Relaxed structures: Pnma CuSbS2(001) on I-42m Zr3GeO8(101)

4 cells of CuSbS2(001) on 3 of Zr3GeO8(101), with [120] along [1-3-1]; the film is strained by −0.3% and −4.1% in the plane and +1.7% along its normal. The learned potential PET-MAD placed the film on the substrate, for up to three pairs of terminations. DFT then relaxed up to 6 Å on each side of the interface, with the rest of the substrate held and the rest of the film rigid, and the same atoms of each slab alone.

The interface (32 Cu, 12 Ge, 96 O, 64 S, 32 Sb and 36 Zr atoms), relaxed in r2SCAN+rVV10:
272
Lattice="7.5133 5.7962 0 -7.5133 5.7962 0 0 0 60.48" pbc="T T F"
O 1.464 1.524 6.907
O -1.04 7.32 6.907
O 3.969 7.32 6.907
O -4.061 4.842 7.24
O 0.948 4.842 7.24
O 5.957 4.842 7.24
Zr 0.291 3.009 7.57
Zr -2.214 8.805 7.57
Zr 2.795 8.805 7.57
O -1.32 4.409 8.243
O 3.689 4.409 8.243
O 1.185 10.205 8.243
Zr -5.052 6.253 8.273
Zr -0.043 6.253 8.273
Zr 4.965 6.253 8.273
O -0.934 1.756 8.737
O -3.439 7.552 8.737
O 1.57 7.552 8.737
O -3.574 2.845 9.198
O 1.434 2.845 9.198
O -1.07 8.641 9.198
Ge -2.403 4.138 9.597
Ge 2.606 4.138 9.597
Ge 0.102 9.935 9.597
O -3.531 5.363 10.154
O 1.478 5.363 10.154
O 6.487 5.363 10.154
O -5.987 6.179 10.164
O -0.978 6.179 10.164
O 4.031 6.179 10.164
Zr -0.011 1.646 10.676
Zr -2.515 7.442 10.676
Zr 2.494 7.442 10.676
O -1.388 3.606 10.928
O 3.621 3.606 10.928
O 1.116 9.402 10.928
O -4.046 3.163 11.704
O 0.963 3.163 11.704
O -1.542 8.959 11.704
Zr -4.994 5.104 11.832
Zr 0.015 5.104 11.832
Zr 5.024 5.104 11.832
O -1.521 1.228 11.983
O -4.026 7.024 11.983
O 0.983 7.024 11.983
O -6.444 6.565 12.708
O -1.435 6.565 12.708
O 3.573 6.565 12.708
Zr -2.504 2.743 12.948
Zr 2.504 2.743 12.948
Zr 0 8.539 12.948
O -0.986 4.027 13.425
O 4.023 4.027 13.425
O 1.519 9.823 13.425
O -3.573 4.875 13.518
O 1.435 4.875 13.518
O -1.069 10.671 13.518
Ge 0 0.386 14.077
Ge -2.504 6.182 14.077
Ge 2.504 6.182 14.077
O -1.069 1.692 14.636
O -3.573 7.489 14.636
O 1.435 7.489 14.636
O 1.519 2.541 14.729
O -0.985 8.337 14.729
O 4.023 8.337 14.729
Zr 0 3.825 15.206
Zr -2.504 9.621 15.206
Zr 2.504 9.621 15.206
O -6.444 5.799 15.446
O -1.435 5.799 15.446
O 3.573 5.799 15.446
O -4.023 5.339 16.165
O 0.986 5.339 16.165
O 5.994 5.339 16.165
Zr -5.009 7.264 16.336
Zr 0 7.264 16.336
Zr 5.009 7.264 16.336
O -1.519 3.392 16.506
O 3.49 3.392 16.506
O 0.985 9.188 16.506
O 1.069 2.933 17.225
O -1.435 8.729 17.225
O 3.573 8.729 17.225
Zr -2.504 4.907 17.465
Zr 2.504 4.907 17.465
Zr 0 10.703 17.465
O -5.994 6.191 17.942
O -0.986 6.191 17.942
O 4.023 6.191 17.942
O -1.069 1.243 18.035
O -3.573 7.039 18.035
O 1.435 7.039 18.035
Ge 0 2.55 18.594
Ge -2.504 8.346 18.594
Ge 2.504 8.346 18.594
O -1.069 3.849 19.143
O 3.939 3.846 19.175
O 1.432 9.641 19.153
O -3.493 4.738 19.26
O 1.517 4.735 19.269
O -0.996 10.519 19.256
Zr -5.023 6.024 19.731
Zr 0 6.029 19.72
Zr 4.983 6.03 19.745
O 1.13 2.149 19.897
O -1.394 7.929 19.905
O 3.651 7.959 19.875
O -1.48 1.733 20.729
Zr -2.518 3.621 20.834
O -4.018 7.52 20.778
O 1.013 7.531 20.754
Zr -0.021 9.437 20.838
Zr 2.477 3.651 20.86
O -6.521 5.513 21.029
O -1.482 5.498 21.014
O 3.48 5.572 21.059
O 6.027 5.086 21.746
O -3.924 5.064 21.776
O 1.081 5.103 21.824
Zr -0.025 1.167 22.042
Zr -2.501 6.933 22.018
Zr 2.427 6.985 22.136
O -1.095 8.366 22.346
O 1.362 2.596 22.382
O 3.946 8.309 22.358
O -1.262 3.534 22.789
O 3.655 3.606 22.757
O 1.26 9.317 22.795
Ge 4.965 4.763 23.136
Ge -4.923 4.667 23.195
Ge 0.044 4.687 23.206
O -5.846 6.125 23.648
O -0.899 6.141 23.622
O -0.959 1.136 23.77
O 4.066 6.163 23.77
O -3.351 7.049 23.816
O 1.52 7.002 23.917
Zr 2.49 2.205 24.03
Zr -2.542 2.268 24.097
Zr -0.154 8.034 24.082
O -3.815 4.045 24.427
O -1.593 9.807 24.399
O 1.034 4.055 24.542
Sb 2.379 5.054 26.109
Sb 6.406 5.012 26.349
Sb -4.98 4.839 26.521
Sb -1.293 4.998 26.452
S -1.246 2.567 26.596
S 2.646 2.608 26.616
S -0.918 8.321 26.684
S 2.663 8.264 26.865
Cu 0.723 1.882 27.705
Cu -2.938 7.772 27.708
S 4.439 5.32 27.905
Cu 4.573 7.567 27.899
S 0.668 5.346 27.977
Cu 0.808 7.6 27.965
S -3.077 5.534 28.089
S -6.775 5.473 28.175
S 0.793 2.485 30.045
S -2.948 8.296 30.048
S -2.945 2.479 30.07
Cu 4.559 4.76 30.12
S 0.793 8.277 30.104
Cu -2.958 4.728 30.183
Cu 0.8 4.73 30.189
Cu 0.8 10.511 30.254
S -4.837 5.408 31.287
S -1.08 5.408 31.287
S 2.676 5.408 31.287
S 6.433 5.408 31.287
Sb -1.082 1.996 31.753
Sb -4.838 7.792 31.753
Sb -1.082 7.792 31.753
Sb 2.675 7.792 31.753
Sb -2.959 4.559 33.632
Sb 0.797 4.559 33.632
Sb 4.554 4.559 33.632
Sb 0.797 10.355 33.632
S 0.797 1.147 34.099
S -2.96 6.944 34.099
S 0.797 6.944 34.099
S 4.553 6.944 34.099
Cu -1.081 1.81 35.227
Cu -4.838 7.607 35.227
Cu -1.081 7.607 35.227
Cu 2.675 7.607 35.227
S -4.838 4.058 35.309
S -1.081 4.058 35.309
S 2.675 4.058 35.309
S -1.081 9.854 35.309
S -1.081 1.159 37.408
S -4.838 6.955 37.408
S -1.081 6.955 37.408
S 2.675 6.955 37.408
Cu -4.838 4.707 37.49
Cu -1.081 4.707 37.49
Cu 2.675 4.707 37.49
Cu -1.081 10.503 37.49
S -2.959 4.046 38.618
S 0.797 4.046 38.618
S 4.554 4.046 38.618
S 0.797 9.842 38.618
Sb 0.797 1.661 39.084
Sb -2.96 7.457 39.084
Sb 0.797 7.457 39.084
Sb 4.553 7.457 39.084
Sb -4.837 4.894 40.964
Sb -1.081 4.894 40.964
Sb 2.676 4.894 40.964
Sb -1.081 10.69 40.964
S -1.08 2.509 41.43
S 2.677 2.509 41.43
S -1.08 8.305 41.43
S 2.677 8.305 41.43
Cu 0.798 1.846 42.558
S -6.715 5.395 42.643
S -2.958 5.395 42.643
S 0.798 5.395 42.643
S 4.555 5.395 42.643
Cu -2.958 7.642 42.558
Cu 0.798 7.642 42.558
Cu 4.555 7.642 42.558
S -2.959 2.497 44.74
S 0.797 2.497 44.74
S -2.959 8.293 44.74
S 0.797 8.293 44.74
Cu -2.959 4.744 44.825
Cu 0.798 4.744 44.825
Cu 4.555 4.744 44.825
Cu 0.798 10.54 44.825
S -4.837 5.408 45.951
S -1.08 5.408 45.951
S 2.676 5.408 45.951
S 6.433 5.408 45.951
Sb -1.082 1.996 46.418
Sb -4.838 7.792 46.418
Sb -1.082 7.792 46.418
Sb 2.675 7.792 46.418
Sb -2.959 4.559 48.296
Sb 0.797 4.559 48.296
Sb 4.554 4.559 48.296
Sb 0.797 10.355 48.296
S 0.797 1.147 48.763
S -2.96 6.944 48.763
S 0.797 6.944 48.763
S 4.553 6.944 48.763
Cu -1.082 1.815 49.863
Cu -4.839 7.611 49.863
Cu -1.082 7.611 49.863
Cu 2.675 7.611 49.863
S -4.841 4.069 49.959
S -1.084 4.069 49.959
S 2.672 4.069 49.959
S -1.084 9.865 49.959
S -1.078 1.133 52.019
S -4.835 6.929 52.019
S -1.078 6.929 52.019
S 2.679 6.929 52.019
Cu -4.829 4.689 52.152
Cu -1.072 4.689 52.152
Cu 2.685 4.689 52.152
Cu -1.072 10.485 52.152
S -2.953 4.081 53.269
S 0.804 4.081 53.269
S 4.561 4.081 53.269
S 0.804 9.877 53.269
Sb 0.802 1.754 53.627
Sb -2.955 7.55 53.627
Sb 0.802 7.55 53.627
Sb 4.559 7.55 53.627

The strained slab of Pnma CuSbS2(001) alone (32 Cu, 64 S and 32 Sb atoms), relaxed in r2SCAN+rVV10:
128
Lattice="7.5133 5.7962 0 -7.5133 5.7962 0 0 0 40.32" pbc="T T F"
Sb -4.821 4.826 6.537
Sb -1.065 4.826 6.537
Sb 2.692 4.826 6.536
Sb -1.065 10.623 6.536
S -1.058 2.502 6.917
S 2.699 2.502 6.916
S -1.058 8.298 6.916
S 2.699 8.298 6.917
Cu 0.821 1.91 8.033
Cu -2.936 7.706 8.033
Cu 0.82 7.706 8.033
Cu 4.577 7.706 8.033
S -6.699 5.466 8.128
S -2.943 5.466 8.128
S 0.814 5.466 8.128
S 4.571 5.466 8.128
S -2.94 2.508 10.223
S 0.816 2.508 10.223
S -2.94 8.304 10.223
S 0.816 8.304 10.223
Cu -2.94 4.765 10.279
Cu 0.817 4.765 10.279
Cu 4.574 4.765 10.279
Cu 0.817 10.561 10.279
S -4.818 5.424 11.423
S -1.062 5.424 11.423
S 2.695 5.424 11.423
S 6.452 5.424 11.423
Sb -1.063 2.012 11.89
Sb -4.819 7.808 11.89
Sb -1.063 7.808 11.89
Sb 2.694 7.808 11.89
Sb -2.94 4.575 13.768
Sb 0.816 4.575 13.768
Sb 4.573 4.575 13.768
Sb 0.816 10.371 13.768
S 0.816 1.164 14.235
S -2.941 6.96 14.235
S 0.816 6.96 14.235
S 4.572 6.96 14.235
Cu -1.062 1.827 15.363
S -4.819 4.074 15.445
S -1.063 4.074 15.445
S 2.694 4.074 15.445
Cu -4.819 7.623 15.363
Cu -1.062 7.623 15.363
Cu 2.694 7.623 15.363
S -1.063 9.87 15.445
S -1.063 1.175 17.544
S -4.819 6.971 17.544
S -1.063 6.971 17.544
S 2.694 6.971 17.544
Cu -4.819 4.723 17.627
Cu -1.062 4.723 17.627
Cu 2.694 4.724 17.627
Cu -1.062 10.52 17.627
S -2.941 4.062 18.755
S 0.816 4.062 18.755
S 4.573 4.062 18.755
S 0.816 9.858 18.755
Sb 0.815 1.678 19.221
Sb -2.941 7.474 19.221
Sb 0.815 7.474 19.221
Sb 4.572 7.474 19.221
Sb -4.818 4.91 21.1
Sb -1.062 4.91 21.1
Sb 2.695 4.91 21.1
Sb -1.062 10.706 21.1
S -1.061 2.525 21.567
S 2.695 2.525 21.567
S -1.061 8.321 21.567
S 2.695 8.321 21.567
Cu 0.817 1.862 22.694
Cu -2.94 7.659 22.694
Cu 0.817 7.659 22.694
Cu 4.574 7.659 22.694
S -6.696 5.411 22.779
S -2.939 5.411 22.779
S 0.817 5.411 22.779
S 4.574 5.411 22.779
S -2.941 2.513 24.876
S 0.816 2.513 24.876
S -2.941 8.309 24.876
S 0.816 8.309 24.876
Cu -2.94 4.76 24.962
Cu 0.817 4.76 24.962
Cu 4.574 4.76 24.962
Cu 0.817 10.556 24.962
S -4.818 5.424 26.088
S -1.062 5.424 26.088
S 2.695 5.424 26.088
S 6.452 5.424 26.088
Sb -1.063 2.012 26.554
Sb -4.819 7.808 26.554
Sb -1.063 7.808 26.554
Sb 2.694 7.808 26.554
Sb -2.94 4.575 28.432
Sb 0.816 4.575 28.432
Sb 4.573 4.575 28.432
Sb 0.816 10.371 28.432
S 0.816 1.164 28.899
S -2.941 6.96 28.899
S 0.816 6.96 28.899
S 4.572 6.96 28.899
Cu -1.063 1.831 29.999
Cu -4.82 7.628 29.999
Cu -1.063 7.628 29.999
Cu 2.693 7.628 29.999
S -4.822 4.085 30.095
S -1.066 4.085 30.095
S 2.691 4.085 30.095
S -1.066 9.881 30.095
S -1.059 1.149 32.155
S -4.816 6.946 32.155
S -1.059 6.946 32.155
S 2.697 6.946 32.155
Cu -4.81 4.705 32.288
Cu -1.053 4.705 32.288
Cu 2.703 4.705 32.288
Cu -1.053 10.501 32.288
S -2.934 4.097 33.406
S 0.823 4.097 33.406
S 4.579 4.097 33.406
S 0.823 9.893 33.406
Sb 0.821 1.77 33.763
Sb -2.936 7.566 33.763
Sb 0.821 7.566 33.763
Sb 4.577 7.566 33.763

The interface (32 Cu, 12 Ge, 96 O, 64 S, 32 Sb and 36 Zr atoms), relaxed in r2SCAN+rVV10:
272
Lattice="7.5133 5.7962 0 -7.5133 5.7962 0 0 0 60.48" pbc="T T F"
O 1.061 2.664 6.945
O -1.444 8.46 6.945
O 3.565 8.46 6.945
Ge -2.949 3.693 7.883
Ge 2.06 3.693 7.883
Ge -0.445 9.489 7.883
O -3.428 5.371 8.068
O 1.581 5.371 8.068
O 6.59 5.371 8.068
O -5.923 6.124 8.151
O -0.914 6.124 8.151
O 4.095 6.124 8.151
Zr 0.092 1.469 8.485
O -1.339 3.428 8.505
O 3.669 3.428 8.505
Zr -2.413 7.265 8.485
Zr 2.596 7.265 8.485
O 1.165 9.224 8.505
O -3.894 3.191 9.454
O 1.115 3.191 9.454
O -1.39 8.987 9.454
Zr -5.028 5.171 9.614
Zr -0.019 5.171 9.614
Zr 4.989 5.171 9.614
O -1.487 1.213 9.911
O -3.991 7.009 9.911
O 1.017 7.009 9.911
O -6.466 6.597 10.587
O -1.457 6.597 10.587
O 3.552 6.597 10.587
Zr -2.447 2.693 10.884
Zr 2.562 2.693 10.884
Zr 0.057 8.489 10.884
O -0.946 4.005 11.229
O 4.063 4.005 11.229
O 1.558 9.801 11.229
O -3.559 4.852 11.428
O 1.45 4.852 11.428
O -1.055 10.649 11.428
Ge -0.013 0.372 11.947
Ge -2.518 6.168 11.947
Ge 2.491 6.168 11.947
O -1.069 1.692 12.512
O -3.573 7.489 12.512
O 1.435 7.489 12.512
O 1.519 2.541 12.605
O -0.985 8.337 12.605
O 4.023 8.337 12.605
Zr 0 3.825 13.082
Zr -2.504 9.621 13.082
Zr 2.504 9.621 13.082
O -6.444 5.799 13.322
O -1.435 5.799 13.322
O 3.573 5.799 13.322
O -4.023 5.339 14.041
O 0.986 5.339 14.041
O 5.994 5.339 14.041
Zr -5.009 7.264 14.211
Zr 0 7.264 14.211
Zr 5.009 7.264 14.211
O -1.519 3.392 14.382
O 3.49 3.392 14.382
O 0.985 9.188 14.382
O 1.069 2.933 15.101
O -1.435 8.729 15.101
O 3.573 8.729 15.101
Zr -2.504 4.907 15.341
Zr 2.504 4.907 15.341
Zr 0 10.703 15.341
O -5.994 6.191 15.818
O -0.986 6.191 15.818
O 4.023 6.191 15.818
O -1.069 1.243 15.911
O -3.573 7.039 15.911
O 1.435 7.039 15.911
Ge 0 2.55 16.47
Ge -2.504 8.346 16.47
Ge 2.504 8.346 16.47
O -1.069 3.857 17.029
O 3.94 3.857 17.029
O 1.435 9.653 17.029
O -3.49 4.705 17.122
O 1.519 4.705 17.122
O -0.986 10.501 17.122
Zr -5.009 5.989 17.599
Zr 0 5.989 17.599
Zr 5.009 5.989 17.599
O 1.069 2.167 17.839
O -1.435 7.963 17.839
O 3.573 7.963 17.839
O -1.519 1.707 18.558
O -4.023 7.503 18.558
O 0.986 7.504 18.558
Zr -2.504 3.632 18.729
Zr 2.504 3.632 18.729
Zr 0 9.428 18.729
O -6.528 5.556 18.899
O -1.519 5.556 18.899
O 3.49 5.556 18.899
O -3.992 5.074 19.527
O 1.033 5.078 19.586
O 6.077 5.129 19.639
Zr -2.46 7.089 19.85
Zr 2.52 7.086 19.82
Zr 0.014 1.282 19.911
O 1.536 2.539 20.343
O 4.031 8.357 20.297
O -0.955 8.343 20.357
O -1.102 3.415 20.482
O 3.922 3.462 20.498
O 1.423 9.208 20.47
Ge -5.065 4.792 20.902
Ge -0.069 4.784 20.942
Ge 4.979 4.8 20.984
O -6.235 5.979 21.492
O -1.221 5.996 21.497
O 3.891 6.114 21.489
O -3.668 6.834 21.498
O 1.395 6.849 21.53
O -1.077 1.154 21.762
Zr -2.574 2.531 22.106
Zr 2.578 2.528 22.184
O -3.902 4.291 22.151
Zr 0.073 8.285 22.223
O 1.004 4.309 22.298
O -1.43 10.087 22.296
Zr 2.328 5.949 23.141
O 3.512 4.17 23.15
Zr -2.83 5.912 23.17
Zr 7.396 5.879 23.28
O 0.984 9.858 23.284
O 1.069 1.925 23.443
O -1.619 4.029 23.358
O -1.371 7.648 23.519
O 3.706 7.688 23.613
O -3.838 7.578 23.87
O 1.235 7.439 23.992
Zr -2.483 9.177 24.209
Zr 0.089 3.448 24.278
O -4.164 5.093 24.541
Zr 2.486 9.149 24.543
O -1.084 1.593 24.592
O 1.406 4.936 24.708
O 6.281 4.896 24.744
Sb 4.976 6.567 25.786
Sb 0.605 6.486 26.258
Sb -6.561 6.349 26.406
Sb -2.765 6.362 26.512
S -2.951 3.085 26.56
S 0.927 8.976 26.656
S 0.807 2.945 26.808
S -2.943 8.828 26.774
S 2.538 6.034 27.71
Cu -1.094 3.695 27.793
Cu 2.659 3.822 27.79
S 6.469 5.968 27.822
Cu -1.038 9.522 27.785
Cu 2.794 9.368 27.891
S -4.721 5.87 28.022
S -1.101 5.905 28.227
Cu 2.614 6.538 29.947
S -1.116 3.041 30.023
S 2.657 3.112 29.996
S -1.089 8.929 30.005
Cu 6.404 6.585 30.056
Cu -4.864 6.653 30.137
S 2.661 8.805 30.053
Cu -1.11 6.713 30.28
S -6.744 5.962 31.229
S -2.988 5.962 31.229
S 0.769 5.962 31.229
S 4.526 5.962 31.229
Sb -2.989 3.578 31.696
Sb 0.767 3.578 31.696
Sb 4.524 3.578 31.696
Sb 0.768 9.374 31.696
Sb -1.11 1.015 33.574
Sb -4.867 6.811 33.574
Sb -1.11 6.811 33.574
Sb 2.647 6.811 33.574
S -4.867 4.426 34.041
S -1.111 4.426 34.041
S 2.646 4.426 34.041
S -1.111 10.223 34.041
Cu -2.989 3.763 35.169
Cu 0.768 3.763 35.169
Cu 4.525 3.763 35.169
Cu 0.768 9.559 35.169
S 0.768 1.516 35.251
S -2.989 7.312 35.251
S 0.768 7.312 35.251
S 4.525 7.312 35.251
Cu 0.768 0.867 37.433
S -2.989 4.415 37.35
S 0.768 4.415 37.35
S 4.524 4.415 37.35
Cu -2.988 6.663 37.433
Cu 0.768 6.663 37.433
Cu 4.525 6.663 37.433
S 0.768 10.211 37.35
S -1.11 1.528 38.56
S -4.867 7.324 38.56
S -1.11 7.324 38.56
S 2.646 7.324 38.56
Sb -4.867 3.913 39.027
Sb -1.111 3.913 39.027
Sb 2.646 3.913 39.027
Sb -1.111 9.709 39.027
Sb 0.769 0.68 40.906
Sb -2.988 6.476 40.906
Sb 0.769 6.476 40.906
Sb 4.525 6.476 40.906
S -2.987 3.065 41.373
S 0.769 3.065 41.373
S -2.987 8.861 41.373
S 0.769 8.861 41.373
Cu -1.109 3.728 42.5
Cu 2.647 3.728 42.5
Cu -1.109 9.524 42.5
Cu 2.647 9.524 42.5
S -4.866 5.975 42.585
S -1.109 5.975 42.585
S 2.648 5.975 42.585
S 6.404 5.975 42.585
S -1.11 3.077 44.682
S 2.647 3.077 44.682
S -1.11 8.873 44.682
S 2.647 8.873 44.682
Cu -4.866 6.626 44.768
Cu -1.109 6.626 44.768
Cu 2.647 6.626 44.768
Cu 6.404 6.626 44.768
S -6.744 5.962 45.894
S -2.988 5.962 45.894
S 0.769 5.962 45.894
S 4.526 5.962 45.894
Sb -2.989 3.578 46.36
Sb 0.767 3.578 46.36
Sb 4.524 3.578 46.36
Sb 0.768 9.374 46.36
Sb -1.11 1.015 48.238
Sb -4.867 6.811 48.238
Sb -1.11 6.811 48.238
Sb 2.647 6.811 48.238
S -4.867 4.426 48.705
S -1.111 4.426 48.705
S 2.646 4.426 48.705
S -1.111 10.223 48.705
Cu -2.989 3.759 49.805
Cu 0.767 3.759 49.805
Cu 4.524 3.759 49.805
Cu 0.767 9.555 49.805
S 0.765 1.505 49.901
S -2.992 7.301 49.901
S 0.765 7.301 49.901
S 4.521 7.301 49.901
S -2.985 4.441 51.961
S 0.771 4.441 51.961
S 4.528 4.441 51.961
S 0.771 10.237 51.961
Cu 0.777 0.885 52.094
Cu -2.979 6.681 52.094
Cu 0.777 6.681 52.094
Cu 4.534 6.681 52.094
S -1.104 1.493 53.211
S -4.86 7.289 53.211
S -1.104 7.289 53.211
S 2.653 7.289 53.211
Sb -4.862 3.82 53.569
Sb -1.106 3.82 53.569
Sb 2.651 3.82 53.569
Sb -1.106 9.616 53.569

The interface (32 Cu, 12 Ge, 96 O, 64 S, 32 Sb and 36 Zr atoms), relaxed in r2SCAN+rVV10:
272
Lattice="7.5133 5.7962 0 -7.5133 5.7962 0 0 0 60.48" pbc="T T F"
O -1.5 4.927 6.956
O 3.509 4.927 6.956
O 1.005 10.723 6.956
O -0.959 1.69 7.514
Zr -5.177 6.453 7.543
Zr -0.169 6.453 7.543
Zr 4.84 6.453 7.543
O -3.464 7.486 7.514
O 1.545 7.486 7.514
O -3.405 2.637 7.727
O 1.604 2.637 7.727
O -0.9 8.433 7.727
Ge -2.491 4.108 8.16
Ge 2.518 4.108 8.16
Ge 0.013 9.904 8.16
O -3.854 5.179 8.674
O 1.154 5.179 8.674
O 6.163 5.179 8.674
O -6.137 6.301 9.231
O -1.129 6.301 9.231
O 3.88 6.301 9.231
Zr -0.112 1.923 9.294
Zr -2.617 7.719 9.294
Zr 2.392 7.719 9.294
O -1.425 3.72 9.565
O 3.584 3.72 9.565
O 1.079 9.516 9.565
O -4.02 3.226 10.454
O 0.989 3.226 10.454
O -1.515 9.022 10.454
O -1.448 1.243 10.698
Zr -5.019 5.121 10.676
Zr -0.01 5.121 10.676
Zr 4.998 5.121 10.676
O -3.952 7.04 10.698
O 1.056 7.04 10.698
O -6.288 6.58 11.685
O -1.28 6.58 11.685
O 3.729 6.58 11.685
Zr -2.538 2.7 11.763
Zr 2.47 2.7 11.763
Zr -0.034 8.496 11.763
O -0.986 4.027 12.24
O 4.023 4.027 12.24
O 1.519 9.823 12.24
O -3.573 4.875 12.332
O 1.435 4.875 12.332
O -1.069 10.671 12.332
Ge 0 0.386 12.891
Ge -2.504 6.182 12.891
Ge 2.504 6.182 12.891
O -1.069 1.692 13.451
O 1.519 2.541 13.543
O -3.573 7.489 13.451
O 1.435 7.489 13.451
O -0.985 8.337 13.543
O 4.023 8.337 13.543
Zr 0 3.825 14.021
Zr -2.504 9.621 14.021
Zr 2.504 9.621 14.021
O -6.444 5.799 14.26
O -1.435 5.799 14.26
O 3.573 5.799 14.26
O -4.023 5.339 14.979
O 0.986 5.339 14.979
O 5.994 5.339 14.979
Zr -5.009 7.264 15.15
Zr 0 7.264 15.15
Zr 5.009 7.264 15.15
O -1.519 3.392 15.321
O 3.49 3.392 15.321
O 0.985 9.188 15.321
O 1.069 2.933 16.04
O -1.435 8.729 16.04
O 3.573 8.729 16.04
Zr -2.504 4.907 16.279
Zr 2.504 4.907 16.279
Zr 0 10.703 16.279
O -1.069 1.243 16.849
O -5.994 6.191 16.757
O -0.986 6.191 16.757
O 4.023 6.191 16.757
O -3.573 7.039 16.849
O 1.435 7.039 16.849
Ge 0 2.55 17.409
Ge -2.504 8.346 17.409
Ge 2.504 8.346 17.409
O -1.069 3.857 17.968
O 3.94 3.857 17.968
O 1.435 9.653 17.968
O -3.49 4.705 18.06
O 1.519 4.705 18.06
O -0.986 10.501 18.06
Zr -5.009 5.989 18.538
Zr 0 5.989 18.538
Zr 5.009 5.989 18.538
O 1.069 2.167 18.777
O -1.435 7.963 18.777
O 3.573 7.963 18.777
O -1.515 1.695 19.506
O -4.016 7.503 19.515
O 0.989 7.49 19.505
Zr -2.497 3.624 19.653
Zr 2.513 3.634 19.653
Zr 0.016 9.43 19.653
O -6.557 5.573 19.784
O -1.536 5.559 19.793
O 3.49 5.564 19.824
O -3.912 5.113 20.551
O 1.101 5.11 20.553
O 6.123 5.128 20.609
Zr -0.027 1.261 20.845
Zr 2.48 7.049 20.839
Zr -2.504 7.052 20.815
O 1.512 2.554 21.26
O 4.029 8.328 21.277
O -0.993 8.361 21.265
O 1.489 9.158 21.315
O -1.034 3.369 21.359
O 3.962 3.399 21.395
Ge -4.939 4.627 21.909
Ge 0.084 4.629 21.918
Ge 5.086 4.652 21.959
O -6.075 5.935 22.303
O -1.051 5.924 22.329
O 3.941 5.913 22.442
O 1.536 6.913 22.732
O -0.921 1.161 22.811
O -3.394 6.982 22.75
Zr 2.506 2.472 23.047
Zr -2.554 2.484 23.102
Zr -0.04 8.251 23.076
O 1.232 4.302 23.214
O -3.766 4.362 23.189
O -1.33 10.092 23.293
Zr -7.21 5.716 24.04
Zr -2.257 5.741 24.043
O 1.058 9.679 24.014
Zr 2.668 5.805 24.129
O -1.513 3.872 24.189
O 3.379 3.854 24.363
O 3.654 7.531 24.417
O 1.565 1.491 24.464
O -1.061 7.347 24.504
Sb -2.946 8.947 26.101
Sb 0.715 3.157 26.29
S 1.059 5.605 26.445
Sb -2.813 3.034 26.547
S 4.704 5.524 26.546
Sb 0.914 8.773 26.506
S -6.723 5.425 26.708
S -2.893 5.518 26.652
Cu -0.909 6.18 27.625
Cu -4.812 6.2 27.728
S 2.662 2.652 27.813
Cu 2.862 6.13 27.802
Cu 6.482 6.182 27.85
S -1.007 8.39 27.993
S 2.826 8.387 28.14
S -0.933 2.635 28.173
Cu 2.796 3.276 30.041
S 2.806 5.532 30.026
S -4.72 5.629 30.002
S -0.943 5.626 30.008
S 6.546 5.551 30.05
Cu -0.949 9.1 30.123
Cu 2.8 9.19 30.223
Cu -0.955 3.405 30.258
S -2.833 2.661 31.246
S 0.924 2.661 31.246
S -2.833 8.457 31.246
S 0.924 8.457 31.246
Sb -6.591 6.073 31.713
Sb -2.834 6.073 31.713
Sb 0.923 6.073 31.713
Sb 4.679 6.073 31.713
Sb -0.955 3.51 33.591
Sb 2.802 3.51 33.591
Sb -0.955 9.306 33.591
Sb 2.802 9.306 33.591
S -0.956 1.125 34.058
S -4.712 6.921 34.058
S -0.956 6.921 34.058
S 2.801 6.921 34.058
Cu -6.59 6.258 35.186
Cu -2.834 6.258 35.186
Cu 0.923 6.258 35.186
Cu 4.68 6.258 35.186
S -2.834 4.011 35.268
S 0.923 4.011 35.268
S 4.68 4.011 35.268
S 0.923 9.807 35.268
S 0.923 1.114 37.367
Cu -2.834 3.361 37.45
Cu 0.923 3.361 37.45
S -2.834 6.91 37.367
S 0.923 6.91 37.367
S 4.679 6.91 37.367
Cu -2.834 9.158 37.45
Cu 0.923 9.158 37.45
S -4.712 4.023 38.577
S -0.955 4.023 38.577
S 2.801 4.023 38.577
S -0.955 9.819 38.577
Sb -4.713 6.407 39.044
Sb -0.956 6.407 39.044
Sb 2.801 6.407 39.044
Sb 6.557 6.407 39.044
Sb -2.833 3.175 40.923
Sb 0.924 3.175 40.923
Sb -2.833 8.971 40.923
Sb 0.924 8.971 40.923
S -6.589 5.56 41.39
S -2.833 5.56 41.39
S 0.924 5.56 41.39
S 4.681 5.56 41.39
Cu -4.711 6.223 42.517
Cu -0.954 6.223 42.517
Cu 2.802 6.223 42.517
Cu 6.559 6.223 42.517
S -0.954 2.674 42.602
S 2.803 2.674 42.602
S -0.954 8.47 42.602
S 2.803 8.47 42.602
S -4.712 5.572 44.699
S -0.955 5.572 44.699
S 2.801 5.572 44.699
S 6.558 5.572 44.699
Cu -0.954 3.325 44.784
Cu 2.802 3.325 44.784
Cu -0.954 9.121 44.784
Cu 2.802 9.121 44.784
S -2.833 2.661 45.91
S 0.924 2.661 45.91
S -2.833 8.457 45.91
S 0.924 8.457 45.91
Sb -6.591 6.073 46.377
Sb -2.834 6.073 46.377
Sb 0.923 6.073 46.377
Sb 4.679 6.073 46.377
Sb -0.955 3.51 48.255
Sb 2.802 3.51 48.255
Sb -0.955 9.306 48.255
Sb 2.802 9.306 48.255
S -0.956 1.125 48.722
S -4.712 6.921 48.722
S -0.956 6.921 48.722
S 2.801 6.921 48.722
Cu -6.591 6.253 49.822
Cu -2.835 6.253 49.822
Cu 0.922 6.253 49.822
Cu 4.679 6.253 49.822
S -2.837 4 49.918
S 0.92 4 49.918
S 4.676 4 49.918
S 0.92 9.796 49.918
S 0.926 1.139 51.978
S -2.831 6.936 51.978
S 0.926 6.936 51.978
S 4.683 6.936 51.978
Cu -2.825 3.38 52.111
Cu 0.932 3.38 52.111
Cu -2.824 9.176 52.111
Cu 0.932 9.176 52.111
S -4.705 3.987 53.228
S -0.949 3.988 53.228
S 2.808 3.988 53.228
S -0.949 9.784 53.228
Sb -4.707 6.315 53.586
Sb -0.951 6.315 53.586
Sb 2.806 6.315 53.586
Sb 6.563 6.315 53.586
